Relaxed crystal structures

RuMo2Se4 (P-1), no spin, relaxed in r2SCAN:
{"group": "P-1", "cell": {"a": 6.815, "b": 6.71, "c": 6.706, "alpha": 94, "beta": 94.38, "gamma": 92.12}, "sites": [["Ru", "2i", 0.2381, 0.4107, 0.5505], ["Mo", "2i", 0.4093, 0.5412, 0.2368], ["Mo", "2i", 0.5521, 0.2376, 0.4154], ["Se", "2i", 0.3811, 0.131, 0.7304], ["Se", "2i", 0.1174, 0.7148, 0.378], ["Se", "2i", 0.7282, 0.3736, 0.1295], ["Se", "2i", 0.2166, 0.2129, 0.2232]]}

La2CdSe4 (I-42d), relaxed in r2SCAN:
{"group": "I-42d", "cell": {"a": 8.923, "c": 9.412}, "sites": [["Cd", "4a", 0, 0, 0], ["La", "8d", 0.3603, 0.25, 0.125], ["Se", "16e", 0.068, 0.1992, 0.3124]]}

CaLa2Se4 (I-42d), no spin, relaxed in r2SCAN:
{"group": "I-42d", "cell": {"a": 9.033, "c": 9.117}, "sites": [["Ca", "4a", 0, 0, 0], ["La", "8d", 0.3704, 0.25, 0.125], ["Se", "16e", 0.0723, 0.1811, 0.3038]]}

CdIr2Se4 (Fd-3m), no spin, relaxed in r2SCAN:
{"group": "Fd-3m", "origin": 2, "cell": {"a": 10.728}, "sites": [["Ir", "16c", 0, 0, 0], ["Cd", "8b", 0.375, 0.375, 0.375], ["Se", "32e", 0.2321, 0.2321, 0.2321]]}

Ru2SiSe4 (Fd-3m), relaxed in r2SCAN:
{"group": "Fd-3m", "origin": 2, "cell": {"a": 10.399}, "sites": [["Ru", "16c", 0, 0, 0], ["Si", "8b", 0.375, 0.375, 0.375], ["Se", "32e", 0.2395, 0.2395, 0.2395]]}
